Relaxed structures from a DFT study of a Si dangling bond (backed by three O) near the interface of SiO2 on Si0.75Ge0.25(001) strained to Si

They can include metastable forms and reference structures, such as a clean host or a free molecule. Learned potentials proposed many of the starting structures, and made any amorphous part.

A reaction's end (Ge20H8O69Si113), relaxed in r2SCAN:
210
Lattice="10.8886 0 0 0 10.8886 0 0.5327 0.1803 30.2467" pbc="T T T"
O 2.851 8.211 0.149
O 8.355 2.729 0.26
Si 4.409 4.136 0.626
Si 1.682 7.122 0.589
Si 1.268 1.255 0.676
Si 3.985 9.313 0.654
Si 7.28 1.582 0.766
Si 7.455 7.377 0.782
Si 9.131 9.108 0.766
Si 9.466 3.799 0.85
Si 2.825 5.43 1.847
Si 2.835 0.044 1.949
Si 5.689 2.779 2.037
Si 8.333 5.529 1.983
Si 0.107 8.213 1.958
Si 5.596 8.195 1.982
Si 8.296 10.86 2.112
Si 0.069 2.603 2.167
Si 4.22 1.412 3.311
Si 1.515 4.073 3.312
Si 4.21 6.772 3.279
Si 1.483 9.561 3.336
Si 7.005 4.151 3.398
Si 9.716 6.816 3.378
Si 6.863 9.56 3.427
Si 9.63 1.286 3.522
Si 2.889 2.766 4.707
Si 2.876 8.178 4.657
Si 8.313 8.195 4.717
Ge 5.508 0.033 4.789
Si 8.32 2.76 4.78
Ge 0.151 5.412 4.757
Ge 5.544 5.444 4.753
Ge 0.139 10.825 4.84
Ge 1.532 1.402 6.149
Ge 1.543 6.837 6.131
Ge 6.956 6.844 6.146
Si 4.16 9.507 6.142
Ge 6.937 1.415 6.176
Si 4.2 4.078 6.162
Si 9.67 4.065 6.178
Si 9.624 9.484 6.195
Si 2.877 5.45 7.542
Si 8.312 5.434 7.524
Si 5.551 8.199 7.526
Si 11.013 8.155 7.535
Si 2.851 10.879 7.535
Si 8.3 10.89 7.546
Si 0.135 2.729 7.556
Si 5.557 2.759 7.555
Si 4.193 1.383 8.875
Si 9.645 1.374 8.917
Si 1.52 4.073 8.895
Si 6.957 4.088 8.903
Si 4.213 6.835 8.91
Si 9.659 6.794 8.885
Si 1.485 9.518 8.891
Si 6.923 9.538 8.895
Si 8.3 8.165 10.222
Si 2.888 2.742 10.273
Si 8.307 2.749 10.295
Ge 5.579 5.442 10.293
Ge 11.009 5.405 10.274
Si 2.857 8.203 10.278
Ge 5.531 10.911 10.273
Ge 11 10.863 10.298
Si 9.6 9.475 11.648
Ge 1.538 1.374 11.682
Ge 6.896 1.418 11.705
Si 4.223 4.072 11.696
Si 9.662 4.066 11.709
Ge 1.519 6.794 11.676
Ge 6.982 6.834 11.701
Si 4.171 9.569 11.687
Si 10.94 8.104 13.01
Si 5.56 8.237 13.003
Si 8.227 10.824 12.989
Si 11.044 2.72 13.054
Si 2.915 5.434 13.073
Si 8.339 5.433 13.101
Si 2.862 10.906 13.138
Si 5.54 2.785 13.163
Si 9.609 1.289 14.254
Si 1.422 9.431 14.317
Si 1.559 4.059 14.415
Si 4.27 6.887 14.378
Si 6.884 9.528 14.433
Si 6.98 4.136 14.507
Si 9.651 6.802 14.504
Si 4.187 1.423 14.563
Si 10.899 10.751 15.589
Si 8.378 2.652 15.705
Si 2.806 8.161 15.705
Ge 11.093 5.413 15.824
Ge 5.771 5.739 15.848
Si 8.275 8.22 15.81
Ge 5.583 10.922 15.905
Si 3.027 2.974 15.953
O 1.076 0.895 16.291
Si 10.079 3.618 16.988
Si 4.208 4.604 17.091
Si 1.815 6.579 17.131
Si 3.959 9.62 17.092
Si 9.421 9.758 17.103
Si 7.301 1.164 17.155
Si 0.811 2.003 17.445
O 2.319 2.622 17.453
Ge 6.94 7.179 17.504
O 3.028 5.609 17.657
O 8.371 10.907 17.655
H 3.031 10.544 17.801
H 9.646 3.985 18.349
O 5.016 3.984 18.362
O 1.104 7.22 18.449
O 9.994 8.972 18.427
O 6.802 2.014 18.456
Si 5.34 8.569 18.605
O 11.201 1.192 18.756
Si 6.319 3.409 19.118
O 7.546 4.478 19.161
O 9.59 6.423 19.2
Si 10.631 7.678 19.18
Si 8.008 6.031 19.39
O 5.944 9.854 19.456
O 4.738 7.541 19.744
Si 10.917 1.235 20.344
O 5.844 3.11 20.618
O 9.327 1.178 20.707
O 11.036 8.145 20.675
O 0.664 2.611 20.87
O 4.647 0.787 21.012
O 7.743 6.335 20.978
Si 5.642 10.408 20.954
O 0.703 10.785 20.978
O 3.251 2.963 21.229
Si 4.547 7.674 21.353
Si 4.709 2.341 21.466
O 1.597 4.975 21.573
Si 10.935 9.45 21.627
O 7.038 10.896 21.578
O 3.017 7.291 21.707
Si 8.593 0.269 21.844
Si 1.774 3.358 21.764
O 4.936 9.194 21.774
O 9.357 9.731 21.888
O 5.492 6.654 22.165
Si 6.989 6.106 22.402
Si 2.308 6.081 22.513
O 6.97 4.547 22.86
O 5.191 2.525 23.003
O 0.793 9.171 23.026
O 8.73 1.009 23.266
O 1.496 2.862 23.274
O 3.452 5.27 23.325
O 1.282 6.667 23.606
O 7.638 6.962 23.614
Si 6.182 3.506 23.834
H 1.942 3.283 24.017
Si 0.625 8.033 24.159
O 9.964 7.752 24.414
Si 8.088 1.232 24.724
O 7.184 2.576 24.693
O 5.311 4.38 24.884
Si 3.899 5.155 24.863
Si 8.55 7.221 24.924
O 7.199 10.81 25.131
O 2.713 4.26 25.526
O 4.039 6.613 25.535
O 1.306 8.501 25.528
O 9.322 1.47 25.742
O 8.732 5.824 25.741
O 7.94 8.367 25.901
O 5.426 8.869 25.965
H 2.664 10.566 26.011
Si 6.885 9.576 26.145
O 0.764 2.708 26.412
Si 4.524 7.693 26.645
Si 2.053 9.395 26.647
Si 2.044 3.597 26.839
Si 10.153 2.256 26.877
O 9.355 3.632 27.229
Si 8.982 5.216 27.222
O 3.22 8.427 27.275
O 3.168 2.66 27.519
O 5.344 4.169 27.649
O 6.961 10.216 27.637
O 0.965 9.887 27.749
O 1.655 4.795 27.84
O 5.381 6.855 27.751
O 10.209 6.05 27.908
O 5.404 1.468 28.008
O 10.333 1.196 28.098
O 7.621 5.425 28.064
Si 4.601 2.85 28.244
H 3.007 0.526 28.304
Si 6.035 5.484 28.326
Si 6.213 0.253 28.732
H 3.201 10.834 28.716
Si 0.599 5.564 28.787
Si 10.967 10.753 28.792
O 9.847 9.762 29.428
O 1.403 6.774 29.498
H 7.698 7.343 29.593
O 5.232 10.175 29.588
O 7.294 0.97 29.684
O 4.395 3.165 29.823
H 2.317 2.376 29.924
O 10.927 4.508 29.865
O 5.769 5.397 29.931
O 0.921 0.321 30.096

A reaction's end (Ge20H8O69Si113), relaxed in r2SCAN:
210
Lattice="10.8886 0 0 0 10.8886 0 0.5327 0.1803 30.2467" pbc="T T T"
O 8.333 2.706 0.249
O 2.82 8.195 0.156
Si 4.408 4.114 0.638
Si 1.662 7.1 0.597
Si 3.941 9.318 0.631
Si 1.286 1.276 0.709
Si 7.255 1.563 0.764
Si 9.447 3.777 0.836
Si 7.456 7.376 0.762
Si 9.144 9.102 0.753
Si 2.818 5.414 1.848
Si 5.585 8.203 1.944
Si 2.832 0.039 1.97
Si 8.326 5.522 1.967
Si 0.1 8.201 1.967
Si 5.687 2.768 2.054
Si 8.295 10.849 2.099
Si 0.053 2.607 2.177
Si 4.219 1.403 3.325
Si 1.506 4.07 3.318
Si 4.208 6.775 3.26
Si 1.475 9.553 3.343
Si 7.004 4.15 3.397
Si 9.705 6.804 3.376
Si 6.855 9.55 3.41
Si 9.618 1.278 3.52
Si 2.881 2.76 4.71
Ge 5.538 5.446 4.743
Si 2.875 8.172 4.654
Si 8.301 8.186 4.71
Si 8.316 2.756 4.78
Ge 0.144 5.41 4.76
Ge 0.129 10.82 4.841
Ge 5.511 10.911 4.79
Ge 1.54 6.834 6.129
Ge 6.949 6.839 6.145
Si 4.157 9.5 6.141
Ge 1.524 1.395 6.15
Ge 6.935 1.41 6.176
Si 4.195 4.078 6.156
Si 9.667 4.059 6.18
Si 9.614 9.477 6.19
Si 5.552 2.757 7.55
Si 2.873 5.447 7.54
Si 8.307 5.43 7.521
Si 5.548 8.194 7.527
Si 11.008 8.153 7.531
Si 2.848 10.873 7.532
Si 8.297 10.886 7.546
Si 11.019 2.725 7.557
Si 4.189 1.381 8.872
Si 9.642 1.37 8.917
Si 1.517 4.07 8.894
Si 6.953 4.084 8.9
Si 4.208 6.83 8.91
Si 9.655 6.791 8.882
Si 1.48 9.515 8.888
Si 6.919 9.535 8.894
Si 8.298 8.163 10.22
Si 2.885 2.739 10.271
Si 8.303 2.746 10.292
Ge 5.576 5.439 10.292
Ge 11.007 5.403 10.272
Si 2.853 8.201 10.275
Ge 5.528 10.911 10.27
Ge 10.998 10.86 10.297
Si 9.598 9.473 11.648
Ge 1.536 1.372 11.681
Ge 6.894 1.416 11.704
Si 4.221 4.068 11.695
Si 9.658 4.064 11.705
Ge 1.516 6.793 11.674
Ge 6.979 6.833 11.698
Si 4.168 9.568 11.683
Si 11.04 2.719 13.05
Si 10.939 8.104 13.009
Si 5.559 8.238 12.998
Si 8.226 10.825 12.989
Si 2.914 5.433 13.069
Si 8.338 5.432 13.098
Si 2.861 10.905 13.136
Si 5.539 2.782 13.164
Si 9.607 1.29 14.255
Si 1.421 9.432 14.317
Si 1.556 4.058 14.409
Si 4.27 6.889 14.372
Si 6.88 9.53 14.432
Si 6.979 4.136 14.505
Si 9.649 6.801 14.5
Si 4.186 1.419 14.563
Si 10.899 10.753 15.589
Si 8.375 2.653 15.707
Si 2.808 8.161 15.702
Ge 11.092 5.412 15.819
Ge 5.772 5.743 15.841
Si 8.273 8.221 15.804
Si 3.026 2.975 15.944
Ge 5.58 10.919 15.912
O 1.076 0.889 16.303
Si 10.079 3.619 16.984
Si 4.21 4.605 17.079
Si 1.818 6.576 17.122
Si 3.958 9.611 17.102
Si 9.419 9.759 17.097
Si 7.3 1.164 17.16
Si 0.813 2.008 17.446
O 2.321 2.627 17.446
Ge 6.942 7.182 17.5
O 3.032 5.608 17.651
O 8.372 10.908 17.655
H 3.027 10.535 17.808
O 5.022 3.978 18.343
H 9.655 3.986 18.347
O 1.11 7.22 18.439
O 9.997 8.971 18.418
O 6.806 2.012 18.466
Si 5.349 8.568 18.616
O 11.207 1.216 18.769
Si 6.323 3.417 19.11
O 7.554 4.482 19.141
O 9.596 6.423 19.191
Si 10.637 7.679 19.169
Si 8.014 6.034 19.378
O 5.952 9.864 19.451
O 4.778 7.541 19.774
Si 10.925 1.257 20.357
O 5.845 3.15 20.614
O 9.335 1.207 20.723
O 11.048 8.149 20.661
O 0.677 2.63 20.887
Si 5.646 10.438 20.94
O 4.657 0.823 20.979
O 7.747 6.335 20.966
O 0.699 10.796 20.98
O 3.258 2.994 21.256
Si 4.58 7.697 21.38
Si 4.719 2.368 21.464
O 1.597 5.001 21.626
Si 10.926 9.453 21.609
O 7.037 10.932 21.57
O 3.055 7.296 21.734
Si 8.596 0.274 21.838
Si 1.779 3.38 21.791
O 4.936 9.234 21.774
O 9.342 9.726 21.842
O 5.541 6.714 22.222
Si 7.033 6.131 22.413
Si 2.34 6.099 22.555
O 6.995 4.573 22.876
O 5.225 2.537 22.996
O 0.761 9.176 23.015
O 8.75 0.969 23.281
O 1.494 2.868 23.295
O 3.482 5.263 23.345
H 3.326 10.904 23.441
H 2.782 0.51 23.547
O 7.752 6.981 23.591
O 1.353 6.715 23.668
Si 6.214 3.512 23.833
H 1.948 3.275 24.041
Si 0.68 8.085 24.197
O 10.047 7.757 24.552
Si 8.096 1.212 24.73
O 7.22 2.573 24.679
O 5.343 4.368 24.899
Si 3.924 5.127 24.884
Si 8.596 7.227 24.95
O 7.186 10.808 25.144
O 2.748 4.214 25.538
O 1.412 8.663 25.497
O 4.047 6.579 25.568
O 9.323 1.435 25.758
O 8.715 5.816 25.754
O 7.947 8.37 25.907
O 5.43 8.841 25.953
Si 6.878 9.565 26.15
H 2.861 10.631 26.175
O 0.761 2.695 26.387
Si 4.545 7.668 26.661
Si 2.162 9.453 26.691
Si 2.036 3.576 26.843
Si 10.16 2.239 26.876
O 9.36 3.613 27.22
Si 8.971 5.192 27.228
O 3.251 8.397 27.31
O 3.12 2.629 27.572
O 6.926 10.195 27.649
O 5.29 4.165 27.656
O 1.631 4.794 27.814
O 5.415 6.845 27.764
O 1.077 9.943 27.793
O 10.185 6.038 27.922
O 5.374 1.459 27.974
O 10.358 1.197 28.109
O 7.609 5.362 28.074
Si 4.569 2.832 28.252
Si 6.026 5.455 28.337
Si 6.156 0.243 28.721
Si 0.582 5.542 28.785
Si 11.018 10.771 28.808
O 9.902 9.76 29.42
O 1.382 6.746 29.509
O 5.104 10.205 29.536
H 7.707 7.328 29.573
O 7.225 0.943 29.703
O 4.416 3.128 29.84
O 10.918 4.466 29.849
O 5.764 5.375 29.942
H 2.341 2.401 29.966
O 0.962 0.339 30.112

A reaction's end (Ge20H8O69Si113), relaxed in HSE06:
210
Lattice="10.8886 0 0 0 10.8886 0 0.5327 0.1803 30.2467" pbc="T T T"
O 2.857 8.203 0.177
O 8.351 2.729 0.289
Si 4.419 4.145 0.636
Si 1.69 7.114 0.611
Si 1.276 1.245 0.691
Si 3.986 9.309 0.675
Si 7.279 1.579 0.783
Si 7.469 7.376 0.809
Si 9.146 9.11 0.781
Si 9.466 3.795 0.872
Si 2.839 5.431 1.866
Si 2.831 0.03 1.971
Si 5.688 2.776 2.047
Si 8.337 5.526 2.006
Si 0.113 8.206 1.973
Si 5.604 8.193 1.995
Si 8.302 10.858 2.123
Si 0.076 2.596 2.176
Si 4.219 1.409 3.318
Si 1.523 4.068 3.318
Si 4.218 6.774 3.292
Si 7.005 4.146 3.408
Si 9.72 6.815 3.391
Si 1.485 9.55 3.353
Si 6.87 9.558 3.435
Si 9.634 1.285 3.53
Si 2.892 2.764 4.714
Si 2.881 8.174 4.668
Si 8.317 8.193 4.723
Ge 5.51 0.031 4.793
Si 8.323 2.757 4.784
Ge 0.158 5.407 4.762
Ge 5.547 5.441 4.762
Ge 0.139 10.82 4.848
Ge 1.547 6.832 6.137
Si 4.163 9.505 6.147
Ge 1.534 1.399 6.154
Ge 6.94 1.412 6.179
Si 4.201 4.075 6.168
Si 9.673 4.062 6.181
Ge 6.959 6.842 6.152
Si 9.624 9.48 6.202
Si 2.88 5.445 7.547
Si 8.316 5.43 7.524
Si 5.553 8.197 7.529
Si 11.014 8.152 7.536
Si 2.854 10.875 7.536
Si 8.301 10.887 7.548
Si 0.134 2.727 7.557
Si 5.559 2.757 7.555
Si 4.194 1.382 8.872
Si 9.644 1.373 8.915
Si 1.521 4.069 8.893
Si 6.96 4.084 8.899
Si 4.212 6.834 8.909
Si 9.659 6.792 8.882
Si 1.486 9.514 8.887
Si 6.924 9.536 8.894
Si 8.301 8.162 10.215
Si 2.889 2.739 10.266
Si 8.306 2.746 10.29
Ge 5.58 5.44 10.286
Ge 11.01 5.404 10.27
Si 2.856 8.201 10.273
Ge 5.532 10.91 10.269
Ge 11 10.86 10.29
Si 9.6 9.472 11.638
Ge 1.539 1.371 11.673
Ge 6.896 1.417 11.703
Si 4.223 4.069 11.686
Si 9.659 4.064 11.7
Ge 1.519 6.793 11.674
Ge 6.981 6.834 11.693
Si 4.167 9.568 11.679
Si 11.041 2.718 13.037
Si 10.937 8.108 13.003
Si 5.554 8.235 12.989
Si 8.229 10.818 12.979
Si 2.917 5.429 13.062
Si 8.337 5.43 13.088
Si 2.861 10.903 13.129
Si 5.535 2.784 13.155
Si 9.612 1.287 14.236
Si 1.422 9.433 14.311
Si 1.556 4.054 14.394
Si 4.268 6.886 14.364
Si 6.878 9.524 14.417
Si 6.975 4.136 14.49
Si 9.642 6.803 14.487
Si 4.181 1.422 14.551
Si 10.892 10.751 15.576
Si 8.374 2.649 15.675
Si 2.806 8.157 15.692
Ge 11.091 5.413 15.792
Ge 5.769 5.74 15.833
Si 8.258 8.211 15.794
Si 3.014 2.971 15.936
Ge 5.58 10.918 15.887
O 1.057 0.879 16.31
Si 10.07 3.622 16.952
Si 7.3 1.166 17.129
Si 4.2 4.6 17.068
Si 1.809 6.573 17.109
Si 3.961 9.615 17.079
Si 9.406 9.751 17.072
Si 0.797 2.011 17.436
O 2.304 2.625 17.429
Ge 6.932 7.174 17.5
O 3.021 5.604 17.631
O 8.366 10.907 17.622
H 3.03 10.54 17.779
O 5.018 3.983 18.332
H 9.622 4.005 18.302
O 6.804 2.025 18.422
O 1.088 7.21 18.419
O 9.984 8.959 18.385
Si 5.332 8.569 18.604
O 11.183 1.242 18.766
Si 6.312 3.408 19.096
O 7.537 4.477 19.155
O 9.582 6.427 19.197
Si 10.623 7.679 19.154
Si 8.005 6.026 19.389
O 5.931 9.854 19.452
O 4.734 7.547 19.747
Si 10.907 1.258 20.352
O 5.825 3.101 20.588
O 11.037 8.167 20.636
O 9.321 1.197 20.724
O 0.653 2.623 20.897
Si 5.637 10.409 20.949
O 4.641 0.784 21.007
O 7.746 6.322 20.977
O 0.694 10.8 20.96
O 3.242 2.958 21.233
Si 4.552 7.678 21.354
Si 4.701 2.338 21.452
O 1.601 4.975 21.599
Si 10.93 9.461 21.597
O 7.035 10.895 21.565
O 3.028 7.285 21.711
Si 8.586 0.267 21.84
Si 1.774 3.359 21.782
O 4.932 9.2 21.773
O 9.352 9.733 21.855
O 5.509 6.673 22.167
Si 6.997 6.108 22.404
Si 2.312 6.089 22.527
O 6.956 4.552 22.862
O 5.195 2.524 22.983
O 0.78 9.178 22.996
O 8.722 0.975 23.276
O 1.508 2.858 23.29
O 3.45 5.285 23.345
O 1.283 6.691 23.605
O 7.662 6.951 23.615
Si 6.175 3.501 23.824
H 1.941 3.286 24.032
Si 0.626 8.058 24.146
O 9.971 7.775 24.423
Si 8.084 1.229 24.728
O 7.182 2.57 24.672
O 5.296 4.352 24.884
Si 3.899 5.148 24.877
Si 8.561 7.232 24.928
O 7.193 10.821 25.161
O 2.706 4.266 25.542
O 1.315 8.551 25.499
O 4.061 6.598 25.553
O 9.32 1.489 25.735
O 8.756 5.846 25.755
O 7.937 8.379 25.895
O 5.428 8.864 25.984
H 2.686 10.586 26.03
Si 6.881 9.579 26.161
O 0.768 2.704 26.428
Si 2.06 9.411 26.643
Si 4.525 7.688 26.657
Si 10.152 2.258 26.877
Si 2.043 3.597 26.853
O 9.363 3.639 27.227
Si 8.991 5.223 27.231
O 3.21 8.42 27.263
O 3.176 2.671 27.531
O 5.357 4.171 27.662
O 0.965 9.892 27.743
O 6.944 10.213 27.656
O 5.375 6.855 27.77
O 1.645 4.785 27.858
O 10.213 6.046 27.934
O 5.405 1.476 28.037
O 10.322 1.186 28.087
O 7.624 5.435 28.06
H 3.019 0.518 28.28
Si 4.605 2.86 28.258
Si 6.041 5.487 28.337
H 3.206 10.828 28.7
Si 6.208 0.255 28.754
Si 0.6 5.555 28.811
Si 10.97 10.755 28.789
O 9.867 9.76 29.445
O 1.414 6.753 29.525
H 7.719 7.33 29.621
O 5.226 10.187 29.616
O 7.292 0.966 29.705
O 4.391 3.188 29.831
O 10.923 4.507 29.889
O 5.786 5.396 29.941
H 2.365 2.366 29.964
O 0.928 0.339 30.081

A reaction's end (Ge20H8O69Si113), relaxed in HSE06:
210
Lattice="10.8886 0 0 0 10.8886 0 0.5327 0.1803 30.2467" pbc="T T T"
O 2.827 8.188 0.181
O 8.33 2.708 0.278
Si 4.415 4.121 0.646
Si 1.67 7.093 0.616
Si 1.29 1.266 0.72
Si 3.946 9.311 0.652
Si 7.254 1.562 0.781
Si 7.468 7.375 0.79
Si 9.154 9.105 0.77
Si 9.447 3.775 0.859
Si 2.83 5.417 1.865
Si 2.827 0.026 1.987
Si 8.329 5.519 1.991
Si 0.105 8.196 1.98
Si 5.592 8.199 1.961
Si 5.684 2.765 2.062
Si 8.297 10.848 2.112
Si 0.059 2.599 2.185
Si 4.216 1.399 3.331
Si 1.513 4.065 3.323
Si 4.214 6.775 3.274
Si 7.002 4.144 3.407
Si 9.708 6.803 3.388
Si 1.476 9.544 3.357
Si 6.86 9.548 3.419
Si 9.621 1.277 3.528
Si 2.883 2.757 4.715
Si 2.879 8.168 4.663
Si 8.305 8.185 4.715
Si 8.318 2.754 4.784
Ge 0.151 5.405 4.764
Ge 5.54 5.443 4.753
Ge 0.129 10.816 4.848
Ge 5.512 10.909 4.794
Ge 1.543 6.829 6.135
Ge 6.952 6.838 6.15
Si 4.159 9.498 6.145
Ge 1.525 1.394 6.154
Ge 6.936 1.408 6.179
Si 4.195 4.075 6.161
Si 9.668 4.057 6.181
Si 9.613 9.474 6.196
Si 5.553 2.756 7.55
Si 2.875 5.443 7.544
Si 8.311 5.426 7.521
Si 5.548 8.193 7.529
Si 11.008 8.15 7.531
Si 2.85 10.87 7.533
Si 8.297 10.883 7.547
Si 11.018 2.724 7.558
Si 4.189 1.38 8.868
Si 9.64 1.369 8.913
Si 1.518 4.067 8.891
Si 6.955 4.081 8.896
Si 4.208 6.83 8.907
Si 9.655 6.79 8.878
Si 1.481 9.511 8.883
Si 6.92 9.533 8.892
Si 8.299 8.161 10.212
Si 2.886 2.737 10.263
Si 8.302 2.744 10.287
Ge 5.577 5.437 10.284
Ge 11.008 5.404 10.266
Si 2.852 8.199 10.269
Ge 5.529 10.91 10.265
Ge 10.998 10.858 10.288
Si 9.597 9.471 11.637
Ge 1.536 1.369 11.671
Ge 6.894 1.416 11.701
Si 4.221 4.066 11.684
Si 9.656 4.063 11.694
Ge 1.516 6.793 11.671
Ge 6.979 6.832 11.689
Si 4.164 9.568 11.673
Si 11.039 2.719 13.032
Si 10.937 8.108 13.001
Si 5.553 8.238 12.983
Si 8.228 10.818 12.978
Si 2.917 5.43 13.057
Si 8.336 5.43 13.084
Si 2.86 10.903 13.126
Si 5.533 2.783 13.153
Si 9.612 1.289 14.235
Si 1.421 9.435 14.309
Si 1.554 4.055 14.387
Si 4.268 6.888 14.357
Si 6.875 9.526 14.414
Si 6.975 4.136 14.487
Si 9.642 6.803 14.482
Si 4.18 1.419 14.55
Si 10.893 10.754 15.575
Si 8.373 2.65 15.674
Si 2.808 8.158 15.688
Ge 11.091 5.413 15.787
Ge 5.771 5.746 15.826
Si 8.257 8.213 15.787
Si 3.014 2.973 15.927
Ge 5.577 10.915 15.892
O 1.058 0.873 16.32
Si 10.071 3.622 16.947
Si 7.299 1.166 17.13
Si 4.203 4.602 17.056
Si 1.813 6.571 17.1
Si 3.96 9.607 17.086
Si 9.405 9.753 17.065
Si 0.8 2.016 17.437
O 2.306 2.63 17.422
Ge 6.934 7.179 17.495
O 3.025 5.604 17.624
O 8.368 10.908 17.62
H 3.027 10.533 17.785
O 5.024 3.98 18.315
H 9.63 4.007 18.299
O 6.809 2.025 18.427
O 1.095 7.212 18.41
O 9.989 8.96 18.375
Si 5.341 8.571 18.612
O 11.191 1.264 18.778
Si 6.319 3.417 19.086
O 7.547 4.483 19.135
Si 10.63 7.682 19.143
O 9.589 6.429 19.187
Si 8.013 6.03 19.377
O 5.936 9.867 19.444
O 4.773 7.55 19.772
Si 10.917 1.279 20.364
O 5.831 3.138 20.583
O 11.049 8.172 20.623
O 9.331 1.226 20.739
O 0.669 2.642 20.911
Si 5.64 10.44 20.934
O 4.648 0.82 20.978
O 7.753 6.322 20.965
O 0.691 10.811 20.965
O 3.253 2.995 21.248
Si 4.713 2.367 21.447
Si 4.585 7.701 21.378
O 1.601 5.002 21.649
Si 10.92 9.464 21.582
O 7.035 10.932 21.553
O 3.066 7.29 21.735
Si 8.589 0.274 21.832
Si 1.783 3.383 21.803
O 4.936 9.238 21.77
O 9.337 9.73 21.812
O 5.558 6.731 22.216
Si 7.041 6.133 22.413
Si 2.344 6.108 22.565
O 6.981 4.579 22.879
O 5.225 2.541 22.972
O 0.748 9.184 22.989
O 8.737 0.938 23.288
O 1.519 2.86 23.304
O 3.479 5.277 23.362
H 2.807 0.479 23.634
O 7.77 6.971 23.592
H 3.388 10.906 23.577
O 1.355 6.74 23.665
Si 6.205 3.508 23.823
H 1.955 3.279 24.051
Si 0.677 8.108 24.184
O 10.05 7.777 24.553
Si 8.089 1.211 24.731
O 7.212 2.566 24.658
O 5.326 4.34 24.898
Si 3.922 5.123 24.895
Si 8.605 7.237 24.952
O 7.18 10.817 25.171
O 1.413 8.703 25.473
O 2.736 4.226 25.552
O 4.071 6.569 25.578
O 9.32 1.455 25.748
O 8.739 5.836 25.767
O 7.944 8.38 25.899
O 5.433 8.838 25.978
Si 6.876 9.569 26.166
H 2.87 10.64 26.201
O 0.763 2.694 26.402
Si 4.544 7.662 26.673
Si 2.158 9.458 26.689
Si 10.157 2.242 26.874
Si 2.035 3.578 26.855
O 9.365 3.62 27.22
Si 8.98 5.199 27.235
O 3.236 8.386 27.296
O 3.128 2.641 27.577
O 5.31 4.159 27.669
O 6.918 10.196 27.666
O 1.623 4.783 27.835
O 5.403 6.839 27.783
O 1.068 9.936 27.789
O 10.19 6.034 27.944
O 5.365 1.457 28.005
O 10.347 1.184 28.094
O 7.612 5.376 28.068
Si 4.573 2.838 28.266
Si 6.032 5.455 28.346
Si 6.155 0.243 28.743
Si 0.583 5.536 28.808
Si 11.017 10.77 28.805
O 9.913 9.761 29.44
O 1.392 6.729 29.534
H 7.724 7.318 29.603
O 5.114 10.204 29.566
O 7.223 0.945 29.72
O 4.407 3.149 29.847
O 10.913 4.47 29.874
H 2.379 2.393 30.001
O 5.78 5.371 29.95
O 0.968 0.356 30.094
